Relaxed structures from a DFT study of the etch step (*N)2(*NH)Si(OH) + HF(g) → (*N)2SiF(OH)···*NH2 (HF adding across the Si-N back bond (to *NH)) on β-Si3N4(0001) with 6.0 OH and 6.0 NH per nm²

They can include metastable forms, forms that only their symmetry keeps from distorting, and reference structures, such as a clean host or a free molecule. Many lattices were held, and may come from another functional. Learned potentials proposed many of the starting structures, and made any amorphous part.

A slab (1 F, 37 H, 60 N, 9 O and 45 Si atoms), relaxed in r2SCAN+rVV10 with the first 60 atoms held:
152
Lattice="13.1581 0 0 -6.5791 11.3953 0 0 0 25" pbc="T T F"
H 10.907 0.976 6
H 6.859 1.361 6
H 1.971 1.461 6
H 4.328 4.775 6
H 0.28 5.159 6
H 8.55 5.26 6
H -2.251 8.573 6
H 6.859 8.958 6
H 1.971 9.058 6
H 4.546 1.866 6.36
H -0.657 2.727 6.36
H 9.269 3.005 6.359
H -2.033 5.664 6.36
H 5.922 6.525 6.36
H 2.689 6.803 6.359
H 4.546 9.463 6.36
H -0.657 10.323 6.36
H -3.89 10.602 6.359
N 8.772 0 7.197
Si 10.487 0.212 7.197
Si 7.731 1.379 7.197
Si 1.52 2.207 7.197
N -0.203 2.392 7.197
N 4.609 2.426 7.197
N 8.752 2.779 7.197
N 2.193 3.798 7.197
Si 3.908 4.011 7.197
Si 1.152 5.177 7.197
Si 8.099 6.006 7.197
N -1.97 6.225 7.197
N 6.376 6.191 7.197
N 2.173 6.577 7.197
N -4.386 7.597 7.197
Si -2.672 7.809 7.197
Si 7.731 8.975 7.197
Si 1.52 9.804 7.197
N -0.203 9.989 7.197
N 4.609 10.023 7.197
N -4.406 10.375 7.197
N 4.386 0 8.649
N 10.985 1.02 8.649
N 1.97 1.372 8.649
N 6.783 1.406 8.649
Si 5.059 1.591 8.649
Si -1.152 2.42 8.649
Si 9.251 3.586 8.649
N -2.193 3.799 8.649
N 4.406 4.818 8.649
N 0.203 5.205 8.649
N 8.549 5.171 8.649
Si -1.52 5.389 8.649
Si 5.427 6.218 8.649
Si 2.672 7.384 8.649
N 4.386 7.597 8.649
N -2.173 8.617 8.649
N 1.97 8.969 8.649
N 6.782 9.003 8.649
Si 5.059 9.188 8.649
Si -1.152 10.017 8.649
Si -3.908 11.183 8.649
Si 10.486 0.198 10.096
Si 7.739 1.39 10.094
Si 1.511 2.213 10.09
N -0.22 2.383 10.115
N 4.607 2.414 10.092
N 8.773 2.787 10.1
N 2.192 3.802 10.109
Si 3.912 4.002 10.092
Si 1.162 5.191 10.095
Si 8.087 6.006 10.097
N -1.969 6.197 10.103
N 6.362 6.201 10.097
N 2.188 6.589 10.101
N -4.386 7.595 10.115
Si -2.666 7.791 10.097
Si 7.737 8.985 10.099
Si 1.498 9.806 10.096
N -0.225 9.996 10.1
N 4.617 10.011 10.102
N -4.399 10.389 10.097
N 2.189 11.393 10.109
N 1.982 1.389 11.531
N 6.784 1.433 11.531
N 4.418 4.813 11.533
N 0.218 5.213 11.546
N 8.534 5.167 11.544
N -2.166 8.587 11.544
N 1.926 8.965 11.543
N 6.796 9.016 11.55
N 10.966 0.997 11.557
Si 5.069 1.592 11.552
Si -1.156 2.37 11.586
Si 9.251 3.593 11.57
Si -1.503 5.376 11.57
Si 5.417 6.222 11.557
Si 2.665 7.409 11.565
Si 5.078 9.205 11.579
Si -1.175 10 11.561
Si -3.912 11.195 11.562
N 4.384 0.003 11.658
N -2.174 3.776 11.7
N 4.385 7.612 11.67
N -4.416 10.328 12.947
Si 10.398 0.225 13.01
Si 7.696 1.36 13.001
Si 1.627 2.233 12.993
N -0.121 2.267 13.021
N 4.577 2.469 12.951
N 8.729 2.73 12.965
Si 3.905 4.046 12.998
Si 1.148 5.171 13.009
Si 8.118 6.01 13.009
N -2.01 6.241 12.969
N 6.414 6.217 12.964
N 2.165 6.549 12.973
Si -2.692 7.819 13.015
Si 7.736 8.954 13.013
Si 1.507 9.8 13.007
N -0.196 9.992 12.975
N 4.549 10.079 12.966
N 2.205 3.829 13.096
N 8.771 7.587 13.123
N 2.13 11.384 13.082
H 4.142 1.853 13.639
H -2.474 5.623 13.636
H 2.933 6.454 13.64
H 6.112 6.933 13.628
H -0.492 10.715 13.633
H 9.477 2.648 13.655
H -0.463 2.936 13.717
H 4.217 9.449 13.694
H -3.714 10.346 13.685
H -0.169 1.008 13.945
H 5.262 5.221 14.244
H -1.326 8.992 14.248
O 10.694 1.174 14.314
O 6.728 1.313 14.315
O 2.247 1.483 14.305
H 6.024 1.98 14.274
H 8.43 4.236 14.252
O 4.344 4.907 14.312
O 0.173 5.082 14.313
O 8.637 5.183 14.318
H -0.561 5.718 14.262
H 1.855 8.05 14.273
O -2.241 8.672 14.329
O 6.775 8.888 14.332
O 2.039 9.002 14.327
H 6.312 9.722 14.497
H 1.782 0.689 14.598
F -0.085 0.312 14.684
H 11.395 0.898 14.917

A slab (1 F, 37 H, 60 N, 9 O and 45 Si atoms), relaxed in r2SCAN+rVV10 with the first 60 atoms held:
152
Lattice="13.1581 0 0 -6.5791 11.3953 0 0 0 25" pbc="T T F"
H 10.907 0.976 6
H 6.859 1.361 6
H 1.971 1.461 6
H 4.328 4.775 6
H 0.28 5.159 6
H 8.55 5.26 6
H -2.251 8.573 6
H 6.859 8.958 6
H 1.971 9.058 6
H 4.546 1.866 6.36
H -0.657 2.727 6.36
H 9.269 3.005 6.359
H -2.033 5.664 6.36
H 5.922 6.525 6.36
H 2.689 6.803 6.359
H 4.546 9.463 6.36
H -0.657 10.323 6.36
H -3.89 10.602 6.359
N 8.772 0 7.197
Si 10.487 0.212 7.197
Si 7.731 1.379 7.197
Si 1.52 2.207 7.197
N -0.203 2.392 7.197
N 4.609 2.426 7.197
N 8.752 2.779 7.197
N 2.193 3.798 7.197
Si 3.908 4.011 7.197
Si 1.152 5.177 7.197
Si 8.099 6.006 7.197
N -1.97 6.225 7.197
N 6.376 6.191 7.197
N 2.173 6.577 7.197
N -4.386 7.597 7.197
Si -2.672 7.809 7.197
Si 7.731 8.975 7.197
Si 1.52 9.804 7.197
N -0.203 9.989 7.197
N 4.609 10.023 7.197
N -4.406 10.375 7.197
N 4.386 0 8.649
N 10.985 1.02 8.649
N 1.97 1.372 8.649
N 6.783 1.406 8.649
Si 5.059 1.591 8.649
Si -1.152 2.42 8.649
Si 9.251 3.586 8.649
N -2.193 3.799 8.649
N 4.406 4.818 8.649
N 0.203 5.205 8.649
N 8.549 5.171 8.649
Si -1.52 5.389 8.649
Si 5.427 6.218 8.649
Si 2.672 7.384 8.649
N 4.386 7.597 8.649
N -2.173 8.617 8.649
N 1.97 8.969 8.649
N 6.782 9.003 8.649
Si 5.059 9.188 8.649
Si -1.152 10.017 8.649
Si -3.908 11.183 8.649
N 8.768 0 10.114
Si 10.486 0.192 10.097
Si 7.739 1.392 10.098
Si 1.52 2.215 10.091
N -0.216 2.397 10.112
N 4.609 2.413 10.095
N 8.773 2.79 10.103
N 2.195 3.804 10.111
Si 3.917 4.001 10.094
Si 1.163 5.192 10.093
Si 8.085 6.007 10.098
N -1.966 6.203 10.1
N 6.36 6.193 10.097
N 2.182 6.592 10.103
N -4.383 7.592 10.109
Si -2.667 7.796 10.099
Si 7.736 8.979 10.102
Si 1.499 9.805 10.099
N -0.224 9.997 10.098
N 4.617 10.009 10.1
N -4.401 10.387 10.094
N 1.977 1.387 11.534
N 6.791 1.445 11.543
Si -1.203 2.393 11.531
N 4.421 4.801 11.54
N 0.213 5.197 11.544
N -2.163 8.59 11.545
N 1.928 8.97 11.547
N 6.797 8.987 11.545
N 4.389 0.004 11.646
N 10.973 1 11.557
Si 5.072 1.588 11.556
Si 9.235 3.602 11.573
N 8.519 5.17 11.55
Si -1.507 5.395 11.568
Si 5.417 6.217 11.56
Si 2.663 7.413 11.567
Si 5.083 9.19 11.571
Si -1.17 10 11.564
Si -3.908 11.186 11.558
N -2.187 3.795 11.688
N 4.382 7.599 11.658
N 4.547 10.064 12.93
N -4.41 10.317 12.919
Si 10.428 0.208 13.029
Si 7.711 1.362 13.013
Si 1.673 2.21 13.01
N -0.147 2.314 13.025
N 4.545 2.453 12.953
N 8.75 2.73 12.976
Si 3.899 4.04 13.003
Si 1.147 5.172 13.004
Si 8.112 6.02 13.018
N 6.404 6.218 12.976
N -2.016 6.252 12.966
N 2.157 6.547 12.973
Si -2.703 7.836 13.021
Si 7.724 8.969 13.027
Si 1.526 9.808 13.018
N -0.179 10.006 12.966
N 8.732 0.001 13.103
N 2.195 3.821 13.095
N 8.762 7.592 13.125
H -0.371 1.438 13.548
H -2.487 5.634 13.63
H 6.096 6.934 13.638
H -0.496 10.7 13.645
H 4.182 1.832 13.677
H 9.507 2.647 13.657
H -0.432 3.061 13.676
H 2.913 6.476 13.656
H 4.473 9.492 13.765
H -3.873 10.521 13.756
O 10.862 1.086 14.327
O 6.744 1.322 14.328
O 2.096 1.398 14.33
H 6.069 2.014 14.331
H 8.438 4.238 14.258
O 4.335 4.893 14.32
O 0.15 5.042 14.292
H 5.248 5.221 14.253
O 8.638 5.187 14.32
H -0.58 5.684 14.257
H 1.812 8.066 14.319
O -2.232 8.662 14.34
H -1.314 8.968 14.274
O 2.025 9.01 14.346
O 6.771 8.987 14.338
H 6.582 9.917 14.63
H 1.356 0.805 14.677
F -0.029 0.169 14.828
H 11.677 0.727 14.784

A slab (1 F, 37 H, 60 N, 9 O and 45 Si atoms), relaxed in r2SCAN+rVV10 with the first 60 atoms held:
152
Lattice="13.1581 0 0 -6.5791 11.3953 0 0 0 25" pbc="T T F"
H 10.907 0.976 6
H 6.859 1.361 6
H 1.971 1.461 6
H 4.328 4.775 6
H 0.28 5.159 6
H 8.55 5.26 6
H -2.251 8.573 6
H 6.859 8.958 6
H 1.971 9.058 6
H 4.546 1.866 6.36
H -0.657 2.727 6.36
H 9.269 3.005 6.359
H -2.033 5.664 6.36
H 5.922 6.525 6.36
H 2.689 6.803 6.359
H 4.546 9.463 6.36
H -0.657 10.323 6.36
H -3.89 10.602 6.359
N 8.772 0 7.197
Si 10.487 0.212 7.197
Si 7.731 1.379 7.197
Si 1.52 2.207 7.197
N -0.203 2.392 7.197
N 4.609 2.426 7.197
N 8.752 2.779 7.197
N 2.193 3.798 7.197
Si 3.908 4.011 7.197
Si 1.152 5.177 7.197
Si 8.099 6.006 7.197
N -1.97 6.225 7.197
N 6.376 6.191 7.197
N 2.173 6.577 7.197
N -4.386 7.597 7.197
Si -2.672 7.809 7.197
Si 7.731 8.975 7.197
Si 1.52 9.804 7.197
N -0.203 9.989 7.197
N 4.609 10.023 7.197
N -4.406 10.375 7.197
N 4.386 0 8.649
N 10.985 1.02 8.649
N 1.97 1.372 8.649
N 6.783 1.406 8.649
Si 5.059 1.591 8.649
Si -1.152 2.42 8.649
Si 9.251 3.586 8.649
N -2.193 3.799 8.649
N 4.406 4.818 8.649
N 0.203 5.205 8.649
N 8.549 5.171 8.649
Si -1.52 5.389 8.649
Si 5.427 6.218 8.649
Si 2.672 7.384 8.649
N 4.386 7.597 8.649
N -2.173 8.617 8.649
N 1.97 8.969 8.649
N 6.782 9.003 8.649
Si 5.059 9.188 8.649
Si -1.152 10.017 8.649
Si -3.908 11.183 8.649
N 8.769 0 10.114
Si 10.487 0.192 10.097
Si 7.739 1.392 10.099
Si 1.52 2.214 10.092
N -0.216 2.398 10.111
N 4.609 2.412 10.095
N 8.772 2.79 10.103
N 2.195 3.804 10.11
Si 3.917 4.001 10.094
Si 1.163 5.192 10.093
Si 8.085 6.007 10.098
N -1.966 6.204 10.099
N 6.36 6.192 10.098
N 2.182 6.592 10.103
N -4.383 7.592 10.11
Si -2.667 7.797 10.099
Si 7.736 8.978 10.102
Si 1.499 9.805 10.099
N -0.223 9.997 10.098
N 4.617 10.009 10.1
N -4.401 10.387 10.095
N 1.974 1.386 11.536
N 6.792 1.445 11.545
Si -1.205 2.397 11.527
N 4.422 4.799 11.541
N 0.213 5.196 11.544
N -2.163 8.59 11.545
N 1.929 8.97 11.547
N 6.797 8.985 11.545
N 4.388 0.004 11.647
N 10.975 1 11.557
Si 5.073 1.587 11.557
Si 9.234 3.603 11.573
N 8.517 5.17 11.551
Si -1.507 5.396 11.567
Si 5.416 6.215 11.561
Si 2.663 7.413 11.567
Si 5.083 9.188 11.57
Si -1.169 10.001 11.564
Si -3.909 11.186 11.559
N -2.188 3.797 11.684
N 4.382 7.597 11.656
N 4.549 10.061 12.928
N -4.412 10.317 12.92
Si 10.434 0.206 13.03
Si 7.714 1.361 13.014
Si 1.666 2.207 13.013
N -0.153 2.331 13.024
N 4.544 2.45 12.955
N 8.753 2.729 12.975
Si 3.898 4.038 13.003
Si 1.148 5.171 13.003
Si 8.111 6.02 13.018
N 6.403 6.219 12.977
N -2.016 6.251 12.966
N 2.158 6.545 12.972
Si -2.703 7.837 13.021
Si 7.723 8.968 13.028
Si 1.528 9.809 13.019
N -0.177 10.008 12.965
N 8.737 0.001 13.107
N 2.193 3.818 13.096
N 8.763 7.592 13.123
H -0.407 1.473 13.555
H -2.489 5.634 13.629
H 6.096 6.934 13.639
H -0.495 10.699 13.645
H 4.178 1.829 13.677
H 9.509 2.65 13.657
H -0.428 3.094 13.661
H 2.914 6.476 13.655
H 4.489 9.493 13.767
H -3.882 10.528 13.76
H -0.582 5.686 14.25
O 10.884 1.075 14.327
O 6.747 1.324 14.329
O 2.078 1.393 14.333
H 6.068 2.012 14.327
H 8.435 4.24 14.262
O 4.333 4.891 14.32
O 0.149 5.043 14.289
H 5.247 5.219 14.254
O 8.638 5.187 14.32
H 1.809 8.066 14.321
O -2.232 8.661 14.341
H -1.313 8.966 14.277
O 2.024 9.01 14.347
O 6.77 8.983 14.338
H 6.591 9.912 14.646
H 1.335 0.803 14.686
H 11.694 0.703 14.789
F -0.024 0.149 14.874

A slab (1 F, 37 H, 60 N, 9 O and 45 Si atoms), relaxed in r2SCAN+rVV10 with the first 60 atoms held:
152
Lattice="13.1581 0 0 -6.5791 11.3953 0 0 0 25" pbc="T T F"
H 10.907 0.976 6
H 6.859 1.361 6
H 1.971 1.461 6
H 4.328 4.775 6
H 0.28 5.159 6
H 8.55 5.26 6
H -2.251 8.573 6
H 6.859 8.958 6
H 1.971 9.058 6
H 4.546 1.866 6.36
H -0.657 2.727 6.36
H 9.269 3.005 6.359
H -2.033 5.664 6.36
H 5.922 6.525 6.36
H 2.689 6.803 6.359
H 4.546 9.463 6.36
H -0.657 10.323 6.36
H -3.89 10.602 6.359
N 8.772 0 7.197
Si 10.487 0.212 7.197
Si 7.731 1.379 7.197
Si 1.52 2.207 7.197
N -0.203 2.392 7.197
N 4.609 2.426 7.197
N 8.752 2.779 7.197
N 2.193 3.798 7.197
Si 3.908 4.011 7.197
Si 1.152 5.177 7.197
Si 8.099 6.006 7.197
N -1.97 6.225 7.197
N 6.376 6.191 7.197
N 2.173 6.577 7.197
N -4.386 7.597 7.197
Si -2.672 7.809 7.197
Si 7.731 8.975 7.197
Si 1.52 9.804 7.197
N -0.203 9.989 7.197
N 4.609 10.023 7.197
N -4.406 10.375 7.197
N 4.386 0 8.649
N 10.985 1.02 8.649
N 1.97 1.372 8.649
N 6.783 1.406 8.649
Si 5.059 1.591 8.649
Si -1.152 2.42 8.649
Si 9.251 3.586 8.649
N -2.193 3.799 8.649
N 4.406 4.818 8.649
N 0.203 5.205 8.649
N 8.549 5.171 8.649
Si -1.52 5.389 8.649
Si 5.427 6.218 8.649
Si 2.672 7.384 8.649
N 4.386 7.597 8.649
N -2.173 8.617 8.649
N 1.97 8.969 8.649
N 6.782 9.003 8.649
Si 5.059 9.188 8.649
Si -1.152 10.017 8.649
Si -3.908 11.183 8.649
Si 10.503 0.194 10.102
Si 7.741 1.381 10.092
Si 1.52 2.194 10.134
N -0.221 2.405 10.112
N 4.617 2.413 10.093
N 8.76 2.785 10.092
N 2.19 3.789 10.108
Si 3.907 3.996 10.095
Si 1.16 5.177 10.092
Si 8.072 6.01 10.098
N -1.973 6.212 10.087
N 6.347 6.189 10.106
N 2.181 6.583 10.095
N 8.769 7.594 10.122
Si -2.67 7.799 10.095
Si 7.742 8.989 10.099
Si 1.506 9.798 10.1
N -0.215 9.992 10.096
N 4.627 10.007 10.109
N -4.384 10.378 10.086
N 2.205 11.39 10.131
N 6.804 1.415 11.538
Si -1.214 2.452 11.518
Si 9.208 3.612 11.55
N 0.204 5.2 11.536
Si -1.512 5.405 11.545
N -2.142 8.571 11.545
N 1.937 8.956 11.549
N 4.402 0.003 11.631
N 11.008 1.006 11.575
N 1.927 1.345 11.582
Si 5.082 1.59 11.553
N 10.924 3.825 11.621
N 4.377 4.789 11.552
N 8.489 5.171 11.551
Si 5.395 6.182 11.572
Si 2.668 7.385 11.56
N 6.812 9.023 11.557
Si 5.095 9.175 11.572
Si -1.167 9.996 11.556
Si -3.898 11.184 11.555
N 4.386 7.594 11.665
N 8.75 2.717 12.949
N -4.266 10.218 12.897
Si 10.449 0.195 13
Si 7.719 1.346 13.005
N 4.606 2.447 12.959
Si 3.811 3.967 13
Si 1.172 5.107 12.99
Si 8.089 6 13.027
N -2.02 6.236 12.96
N 6.387 6.199 12.984
N 2.184 6.494 12.956
Si -2.701 7.817 13.015
Si 7.765 8.958 13.017
Si 1.522 9.789 13.012
N -0.176 10.002 12.97
N 4.554 10.031 12.972
N -0.294 2.607 13.052
N 2.114 3.691 13.098
N 2.178 11.374 13.146
Si 1.46 1.969 13.178
N 8.764 7.564 13.159
H -0.424 3.547 13.447
F 0.539 0.566 13.635
H 4.102 1.834 13.61
H 9.509 2.671 13.626
H -2.496 5.612 13.613
H 2.959 6.388 13.614
H 6.077 6.912 13.645
H 4.102 9.393 13.627
H -3.586 10.261 13.648
H -0.479 10.72 13.63
H -0.81 2 13.71
H 5.996 1.941 14.2
H 5.174 5.151 14.244
H -0.559 5.786 14.157
H 1.879 8.006 14.238
H -1.294 8.96 14.234
O 10.925 1.134 14.282
O 6.746 1.324 14.314
H 8.381 4.211 14.253
O 4.249 4.863 14.303
O 0.147 5.123 14.276
O 8.617 5.15 14.321
O -2.208 8.643 14.334
O 2.054 8.96 14.317
O 6.786 8.967 14.323
H 6.146 9.694 14.264
O 2.478 1.603 14.464
H 2.219 0.764 14.858
H 10.735 0.791 15.16

A slab (1 F, 37 H, 60 N, 9 O and 45 Si atoms), relaxed in r2SCAN+rVV10 with the first 60 atoms held:
152
Lattice="13.1581 0 0 -6.5791 11.3953 0 0 0 25" pbc="T T F"
H 10.907 0.976 6
H 6.859 1.361 6
H 1.971 1.461 6
H 4.328 4.775 6
H 0.28 5.159 6
H 8.55 5.26 6
H -2.251 8.573 6
H 6.859 8.958 6
H 1.971 9.058 6
H 4.546 1.866 6.36
H -0.657 2.727 6.36
H 9.269 3.005 6.359
H -2.033 5.664 6.36
H 5.922 6.525 6.36
H 2.689 6.803 6.359
H 4.546 9.463 6.36
H -0.657 10.323 6.36
H -3.89 10.602 6.359
N 8.772 0 7.197
Si 10.487 0.212 7.197
Si 7.731 1.379 7.197
Si 1.52 2.207 7.197
N -0.203 2.392 7.197
N 4.609 2.426 7.197
N 8.752 2.779 7.197
N 2.193 3.798 7.197
Si 3.908 4.011 7.197
Si 1.152 5.177 7.197
Si 8.099 6.006 7.197
N -1.97 6.225 7.197
N 6.376 6.191 7.197
N 2.173 6.577 7.197
N -4.386 7.597 7.197
Si -2.672 7.809 7.197
Si 7.731 8.975 7.197
Si 1.52 9.804 7.197
N -0.203 9.989 7.197
N 4.609 10.023 7.197
N -4.406 10.375 7.197
N 4.386 0 8.649
N 10.985 1.02 8.649
N 1.97 1.372 8.649
N 6.783 1.406 8.649
Si 5.059 1.591 8.649
Si -1.152 2.42 8.649
Si 9.251 3.586 8.649
N -2.193 3.799 8.649
N 4.406 4.818 8.649
N 0.203 5.205 8.649
N 8.549 5.171 8.649
Si -1.52 5.389 8.649
Si 5.427 6.218 8.649
Si 2.672 7.384 8.649
N 4.386 7.597 8.649
N -2.173 8.617 8.649
N 1.97 8.969 8.649
N 6.782 9.003 8.649
Si 5.059 9.188 8.649
Si -1.152 10.017 8.649
Si -3.908 11.183 8.649
N 8.77 -0.001 10.11
Si 10.489 0.2 10.099
Si 7.741 1.391 10.095
Si 1.504 2.211 10.093
N -0.221 2.393 10.098
N 4.613 2.41 10.099
N 8.762 2.793 10.098
N 2.193 3.799 10.125
Si 3.914 3.999 10.099
Si 1.16 5.191 10.1
Si 8.083 6.008 10.097
N -1.964 6.207 10.1
N 6.357 6.199 10.1
N 2.191 6.588 10.099
N -4.386 7.597 10.119
Si -2.665 7.793 10.096
Si 7.739 8.986 10.098
Si 1.506 9.806 10.096
N -0.219 9.992 10.098
N 4.616 10.008 10.103
N -4.389 10.385 10.098
N 10.979 1.002 11.548
N 1.959 1.374 11.541
N 6.8 1.431 11.545
N 8.519 5.177 11.548
N -2.164 8.593 11.546
N 1.945 8.969 11.544
Si -3.9 11.199 11.55
Si 5.083 1.589 11.559
Si -1.172 2.403 11.56
Si 9.241 3.606 11.563
N 4.418 4.795 11.551
N 0.221 5.227 11.551
Si -1.499 5.381 11.564
Si 5.415 6.209 11.566
Si 2.667 7.401 11.565
N 6.804 9.037 11.554
Si 5.08 9.196 11.574
Si -1.158 9.998 11.561
N 10.959 3.799 11.654
N 4.389 7.605 11.67
N -2.184 11.394 11.658
N -0.156 2.421 12.927
Si 10.472 0.239 13.027
Si 7.734 1.359 13.009
Si 1.525 2.227 12.986
N 4.566 2.444 12.964
N 8.752 2.739 12.97
Si 3.894 4.022 13.019
Si 1.145 5.149 13.024
Si 8.118 6.023 13.013
N -2.009 6.241 12.968
N 6.415 6.226 12.97
N 2.18 6.522 12.964
Si -2.682 7.814 13.012
Si 7.736 8.965 13.019
Si 1.542 9.816 13.008
N -0.165 10.009 12.969
N 4.584 10.062 12.984
N -4.38 10.345 12.981
N 8.768 -0.001 13.108
N -4.382 7.606 13.133
N 2.198 3.791 13.161
H 4.141 1.819 13.648
H 9.52 2.651 13.639
H -2.466 5.62 13.639
H 2.944 6.441 13.637
H 6.109 6.939 13.634
H -3.577 10.182 13.595
H -0.465 10.729 13.629
H -0.562 2.912 13.719
H 4.121 9.442 13.651
H 1.946 0.344 14.004
H 5.274 5.202 14.246
H -1.313 9.004 14.239
O 10.836 1.134 14.329
O 1.968 1.3 14.29
O 6.756 1.306 14.317
H 6.053 1.974 14.278
H 8.456 4.249 14.252
O 4.358 4.884 14.324
O 0.185 5.126 14.338
O 8.646 5.2 14.319
H -0.541 5.767 14.279
H 1.874 8.044 14.258
O -2.233 8.696 14.311
O 6.772 8.923 14.331
O 2.075 8.993 14.313
H 6.063 9.585 14.3
H 11.7 1.079 14.78
H 0.769 1.187 15.299
F -0.062 1.021 15.763

A slab (1 F, 37 H, 60 N, 9 O and 45 Si atoms), relaxed in r2SCAN+rVV10 with the first 60 atoms held:
152
Lattice="13.1581 0 0 -6.5791 11.3953 0 0 0 25" pbc="T T F"
H 10.907 0.976 6
H 6.859 1.361 6
H 1.971 1.461 6
H 4.328 4.775 6
H 0.28 5.159 6
H 8.55 5.26 6
H -2.251 8.573 6
H 6.859 8.958 6
H 1.971 9.058 6
H 4.546 1.866 6.36
H -0.657 2.727 6.36
H 9.269 3.005 6.359
H -2.033 5.664 6.36
H 5.922 6.525 6.36
H 2.689 6.803 6.359
H 4.546 9.463 6.36
H -0.657 10.323 6.36
H -3.89 10.602 6.359
N 8.772 0 7.197
Si 10.487 0.212 7.197
Si 7.731 1.379 7.197
Si 1.52 2.207 7.197
N -0.203 2.392 7.197
N 4.609 2.426 7.197
N 8.752 2.779 7.197
N 2.193 3.798 7.197
Si 3.908 4.011 7.197
Si 1.152 5.177 7.197
Si 8.099 6.006 7.197
N -1.97 6.225 7.197
N 6.376 6.191 7.197
N 2.173 6.577 7.197
N -4.386 7.597 7.197
Si -2.672 7.809 7.197
Si 7.731 8.975 7.197
Si 1.52 9.804 7.197
N -0.203 9.989 7.197
N 4.609 10.023 7.197
N -4.406 10.375 7.197
N 4.386 0 8.649
N 10.985 1.02 8.649
N 1.97 1.372 8.649
N 6.783 1.406 8.649
Si 5.059 1.591 8.649
Si -1.152 2.42 8.649
Si 9.251 3.586 8.649
N -2.193 3.799 8.649
N 4.406 4.818 8.649
N 0.203 5.205 8.649
N 8.549 5.171 8.649
Si -1.52 5.389 8.649
Si 5.427 6.218 8.649
Si 2.672 7.384 8.649
N 4.386 7.597 8.649
N -2.173 8.617 8.649
N 1.97 8.969 8.649
N 6.782 9.003 8.649
Si 5.059 9.188 8.649
Si -1.152 10.017 8.649
Si -3.908 11.183 8.649
Si 10.488 0.199 10.094
Si 7.737 1.389 10.096
Si 1.51 2.212 10.098
N -0.221 2.388 10.102
N 4.613 2.41 10.098
N 8.765 2.787 10.096
N 2.193 3.803 10.111
Si 3.913 3.998 10.096
Si 1.161 5.192 10.098
Si 8.084 6.009 10.095
N -1.966 6.203 10.1
N 6.359 6.194 10.097
N 2.187 6.593 10.101
N -4.381 7.594 10.11
Si -2.663 7.792 10.098
Si 7.744 8.982 10.096
Si 1.499 9.802 10.1
N -0.224 9.997 10.101
N 4.619 10.011 10.101
N -4.399 10.39 10.1
N 2.189 11.393 10.127
N 1.968 1.393 11.546
N 6.792 1.429 11.546
N 4.422 4.791 11.546
N 0.22 5.227 11.547
N 8.519 5.168 11.542
N -2.159 8.588 11.547
N 6.804 8.989 11.542
N 10.966 1.013 11.552
Si 5.066 1.584 11.561
Si -1.156 2.405 11.57
Si 9.248 3.606 11.551
Si -1.498 5.385 11.566
Si 5.416 6.204 11.56
Si 2.667 7.403 11.567
N 1.939 8.972 11.553
Si 5.092 9.179 11.558
Si -1.174 10.002 11.564
Si -3.928 11.202 11.57
N -2.191 3.795 11.666
N 4.387 7.597 11.66
N -2.201 11.394 11.664
N 4.58 10.061 12.934
N -4.439 10.327 12.947
Si 10.447 0.195 12.97
Si 7.717 1.363 13.007
Si 1.539 2.217 13.016
N -0.157 2.371 12.958
N 4.569 2.441 12.974
N 8.756 2.729 12.955
Si 3.891 4.022 13.011
Si 1.149 5.153 13.016
Si 8.117 6.012 13.008
N -2.009 6.243 12.967
N 6.412 6.214 12.969
N 2.177 6.534 12.97
Si -2.691 7.822 13.015
Si 7.731 8.946 13.014
Si 1.528 9.802 13.021
N -0.171 10.019 12.966
N 2.197 3.804 13.116
N 8.776 7.583 13.118
N 8.756 0 13.16
H 4.101 1.819 13.636
H 9.522 2.693 13.623
H -2.468 5.622 13.635
H 2.949 6.436 13.632
H 6.103 6.923 13.636
H -0.488 10.718 13.639
H -0.55 2.891 13.738
H 4.353 9.452 13.716
H -3.796 10.425 13.729
H 6.012 1.969 14.231
H 8.403 4.231 14.236
H 5.268 5.206 14.227
O 6.757 1.348 14.327
O 2.096 1.44 14.338
O 4.352 4.889 14.315
O 0.181 5.124 14.328
O 8.631 5.172 14.314
H -0.545 5.765 14.255
H 1.872 8.035 14.263
O -2.233 8.669 14.331
O 6.771 8.855 14.33
H -1.315 8.975 14.264
O 2.04 8.99 14.339
O 10.934 1.016 14.366
H 1.501 0.765 14.697
H 6.501 9.708 14.706
H 12.259 0.484 14.913
H 10.279 0.892 15.067
F 13.028 0.025 15.302
